Relaxed structures from a DFT study of an adatom of Te on free-standing monolayer 2H-MoS2

They can include metastable forms and reference structures, such as a clean host or a free molecule. Learned potentials proposed many of the starting structures, and made any amorphous part.

A slab (Mo36S72Te), relaxed in rev-vdW-DF2:
109
Lattice="19.0201 0 0 -9.5101 16.4719 0 0 0 19" pbc="T T F"
S -0.003 1.842 6.779
S 3.174 1.844 6.777
S 6.341 1.831 6.789
S 9.511 1.829 6.79
S 12.68 1.83 6.791
S 15.85 1.831 6.791
S -1.584 4.58 6.791
S 1.585 4.577 6.794
S 4.755 4.58 6.79
S 7.925 4.576 6.789
S 11.095 4.575 6.79
S 14.266 4.576 6.791
S -3.168 7.322 6.793
S 0.001 7.322 6.795
S 3.169 7.322 6.795
S 6.338 7.321 6.792
S 9.509 7.32 6.789
S 12.681 7.32 6.789
S -4.751 10.064 6.789
S -1.584 10.067 6.795
S 1.585 10.066 6.797
S 4.753 10.066 6.795
S 7.92 10.063 6.789
S 11.095 10.065 6.787
S -6.33 12.803 6.775
S -3.168 12.811 6.793
S 0.001 12.81 6.795
S 3.169 12.811 6.796
S 6.338 12.811 6.794
S 9.5 12.802 6.775
S -7.925 15.556 6.801
S -4.743 15.554 6.776
S -1.58 15.555 6.791
S 1.586 15.555 6.794
S 4.751 15.555 6.792
S 7.913 15.553 6.778
Mo 3.197 0.017 8.342
Mo 18.994 0.015 8.342
Mo 11.095 13.693 8.34
Mo 9.511 0 8.36
Mo 12.68 0.001 8.36
Mo -1.583 2.749 8.357
Mo 1.586 2.74 8.356
Mo 4.755 2.749 8.355
Mo 7.926 2.745 8.357
Mo 11.095 2.745 8.358
Mo 14.265 2.746 8.358
Mo -3.17 5.492 8.36
Mo 0 5.491 8.362
Mo 3.171 5.491 8.361
Mo 6.341 5.491 8.359
Mo 9.51 5.49 8.357
Mo 12.68 5.491 8.358
Mo -4.755 8.236 8.359
Mo -1.585 8.237 8.363
Mo 1.585 8.236 8.364
Mo 4.755 8.236 8.362
Mo 7.925 8.234 8.358
Mo 11.095 8.235 8.355
Mo -6.336 10.981 8.353
Mo -3.171 10.981 8.36
Mo 0 10.982 8.364
Mo 3.17 10.981 8.364
Mo 6.341 10.98 8.361
Mo 9.506 10.98 8.353
Mo -4.76 13.729 8.353
Mo -1.584 13.727 8.361
Mo 1.585 13.726 8.363
Mo 4.754 13.727 8.362
Mo 7.93 13.729 8.355
Mo -3.167 16.469 8.355
Mo 6.338 16.469 8.357
S -0.004 1.827 9.924
S 3.176 1.827 9.923
S 6.341 1.83 9.924
S 9.51 1.831 9.926
S 12.68 1.832 9.927
S 15.85 1.831 9.925
S -1.586 4.576 9.928
S 1.586 4.57 9.927
S 4.757 4.576 9.927
S 7.926 4.575 9.926
S 11.095 4.576 9.926
S 14.264 4.576 9.926
S -3.171 7.321 9.928
S 0 7.32 9.931
S 3.171 7.32 9.931
S 6.342 7.32 9.928
S 9.511 7.32 9.925
S 12.679 7.321 9.925
S -4.757 10.066 9.926
S -1.587 10.067 9.931
S 1.585 10.066 9.932
S 4.756 10.066 9.931
S 7.926 10.064 9.926
S 11.095 10.066 9.921
S -6.346 12.809 9.921
S -3.176 12.815 9.926
S -0.001 12.812 9.932
S 3.171 12.812 9.932
S 6.346 12.814 9.927
S 9.517 12.808 9.921
S -7.923 15.554 9.884
S -4.756 15.563 9.922
S -1.585 15.558 9.927
S 1.585 15.558 9.929
S 4.755 15.558 9.928
S 7.926 15.562 9.924
Te -7.922 15.557 12.225

A slab (Mo36S72Te, charge -1, net moment 1 μB), relaxed in rev-vdW-DF2:
109
Lattice="19.0201 0 0 -9.5101 16.4719 0 0 0 19" pbc="T T F"
S 0 1.829 6.72
S 3.169 1.83 6.727
S 6.339 1.829 6.728
S 9.51 1.829 6.725
S 12.681 1.83 6.722
S 15.853 1.829 6.717
S -1.584 4.573 6.729
S 1.583 4.577 6.729
S 4.753 4.576 6.729
S 7.924 4.576 6.727
S 11.096 4.576 6.725
S 14.268 4.577 6.725
S -3.168 7.322 6.73
S 0 7.322 6.732
S 3.168 7.322 6.731
S 6.338 7.322 6.728
S 9.511 7.322 6.727
S 12.682 7.323 6.728
S -4.754 10.067 6.731
S -1.585 10.066 6.732
S 1.584 10.066 6.732
S 4.753 10.067 6.728
S 7.925 10.067 6.725
S 11.097 10.068 6.727
S -6.343 12.813 6.73
S -3.17 12.81 6.731
S 0 12.81 6.73
S 3.173 12.812 6.729
S 6.34 12.813 6.718
S 9.511 12.814 6.719
S -7.926 15.556 6.72
S -4.756 15.554 6.728
S -1.586 15.554 6.728
S 1.585 15.554 6.725
S 4.757 15.555 6.717
S 7.926 15.556 6.687
Mo 3.17 0.001 8.292
Mo 9.511 -0.002 8.293
Mo 12.68 0.001 8.288
Mo 1.586 2.745 8.293
Mo 4.754 2.745 8.295
Mo 7.925 2.745 8.294
Mo 11.096 2.745 8.291
Mo 14.264 2.745 8.289
Mo 17.435 2.738 8.292
Mo -3.169 5.49 8.296
Mo -0.001 5.49 8.298
Mo 3.168 5.491 8.297
Mo 6.339 5.491 8.296
Mo 9.511 5.491 8.294
Mo 12.682 5.491 8.293
Mo -4.754 8.236 8.297
Mo -1.585 8.236 8.3
Mo 1.584 8.237 8.3
Mo 4.754 8.237 8.297
Mo 7.925 8.237 8.293
Mo 11.096 8.237 8.295
Mo -6.34 10.983 8.297
Mo -3.17 10.981 8.299
Mo 0 10.981 8.3
Mo 3.17 10.983 8.298
Mo 6.341 10.981 8.291
Mo 9.509 10.981 8.291
Mo -4.756 13.726 8.297
Mo -1.585 13.725 8.298
Mo 1.586 13.726 8.296
Mo 4.762 13.731 8.291
Mo 7.925 13.745 8.279
Mo 11.089 13.73 8.293
Mo -3.171 16.47 8.295
Mo 6.355 16.463 8.278
Mo 9.494 16.462 8.281
S -0.003 1.819 9.864
S 3.168 1.829 9.862
S 6.339 1.83 9.863
S 9.513 1.831 9.86
S 12.682 1.829 9.857
S 15.851 1.819 9.862
S -1.586 4.566 9.863
S 1.582 4.572 9.865
S 4.755 4.574 9.864
S 7.926 4.575 9.861
S 11.096 4.574 9.86
S 14.267 4.571 9.861
S -3.17 7.319 9.866
S -0.001 7.32 9.867
S 3.17 7.321 9.866
S 6.342 7.322 9.863
S 9.509 7.322 9.862
S 12.68 7.32 9.863
S -4.756 10.067 9.866
S -1.585 10.066 9.867
S 1.586 10.068 9.867
S 4.758 10.071 9.864
S 7.925 10.069 9.86
S 11.093 10.07 9.863
S -6.348 12.816 9.864
S -3.171 12.812 9.866
S 0.002 12.812 9.866
S 3.178 12.817 9.863
S 6.349 12.819 9.863
S 9.501 12.819 9.864
S -7.936 15.56 9.864
S -4.759 15.557 9.864
S -1.584 15.557 9.863
S 1.59 15.558 9.861
S 4.765 15.561 9.862
S 7.924 15.556 9.887
Te 7.919 15.552 12.313

A slab (Mo36S72Te, charge -2), relaxed in rev-vdW-DF2:
109
Lattice="19.0201 0 0 -9.5101 16.4719 0 0 0 19" pbc="T T F"
S 7.925 15.557 6.594
S -0.004 1.811 6.684
S 3.168 1.829 6.678
S 6.338 1.828 6.676
S 9.511 1.828 6.675
S 12.682 1.829 6.675
S 15.856 1.811 6.682
S -1.584 4.563 6.681
S 1.58 4.572 6.678
S 4.752 4.575 6.676
S 7.925 4.575 6.675
S 11.098 4.575 6.673
S 14.271 4.572 6.675
S -3.168 7.321 6.677
S -0.001 7.32 6.679
S 3.167 7.322 6.677
S 6.338 7.323 6.675
S 9.511 7.323 6.673
S 12.684 7.323 6.675
S -4.754 10.068 6.677
S -1.585 10.066 6.677
S 1.585 10.068 6.678
S 4.755 10.072 6.676
S 7.925 10.069 6.675
S 11.095 10.074 6.675
S -6.351 12.819 6.681
S -3.171 12.811 6.679
S 0.001 12.811 6.678
S 3.181 12.818 6.681
S 6.354 12.826 6.681
S 9.497 12.826 6.682
S -7.944 15.563 6.684
S -4.76 15.554 6.678
S -1.585 15.553 6.677
S 1.59 15.553 6.676
S 4.774 15.562 6.681
Mo 3.173 0.007 8.246
Mo 12.678 0.006 8.243
Mo 1.592 2.745 8.246
Mo 4.754 2.745 8.243
Mo 7.925 2.744 8.242
Mo 11.096 2.745 8.24
Mo 14.259 2.744 8.243
Mo 17.435 2.733 8.249
Mo -3.166 5.489 8.245
Mo -0.003 5.489 8.247
Mo 3.166 5.491 8.244
Mo 6.339 5.492 8.242
Mo 9.511 5.491 8.24
Mo 12.684 5.491 8.241
Mo -4.753 8.237 8.243
Mo -1.585 8.237 8.245
Mo 1.583 8.237 8.245
Mo 4.753 8.239 8.243
Mo 7.925 8.238 8.24
Mo 11.097 8.239 8.241
Mo -6.34 10.985 8.245
Mo -3.169 10.981 8.245
Mo -0.001 10.981 8.246
Mo 3.17 10.985 8.246
Mo 6.344 10.976 8.243
Mo 9.505 10.977 8.243
Mo -4.758 13.725 8.247
Mo -1.585 13.725 8.245
Mo 1.588 13.725 8.246
Mo 4.766 13.733 8.248
Mo 11.085 13.733 8.249
Mo 7.925 13.8 8.244
Mo 6.404 16.435 8.244
Mo 9.445 16.435 8.247
Mo -3.171 16.468 8.244
Mo 0.002 16.468 8.243
S -0.003 1.815 9.824
S 3.17 1.83 9.813
S 6.339 1.831 9.811
S 9.512 1.831 9.81
S 12.68 1.83 9.81
S 15.853 1.815 9.822
S -1.586 4.564 9.815
S 1.581 4.572 9.815
S 4.755 4.575 9.811
S 7.926 4.576 9.807
S 11.096 4.574 9.808
S 14.269 4.571 9.812
S -3.169 7.321 9.813
S -0.001 7.321 9.814
S 3.169 7.322 9.811
S 6.342 7.323 9.81
S 9.509 7.322 9.808
S 12.681 7.321 9.809
S -4.755 10.067 9.813
S -1.585 10.066 9.813
S 1.585 10.068 9.813
S 4.757 10.072 9.813
S 7.925 10.067 9.81
S 11.093 10.072 9.812
S -6.351 12.817 9.815
S -3.171 12.81 9.814
S 0.001 12.811 9.813
S 3.181 12.818 9.814
S 6.352 12.821 9.821
S 9.498 12.822 9.822
S -7.94 15.562 9.824
S -4.76 15.555 9.815
S -1.584 15.556 9.811
S 1.591 15.556 9.813
S 4.77 15.562 9.821
S 7.922 15.555 9.916
Te 7.904 15.542 12.406
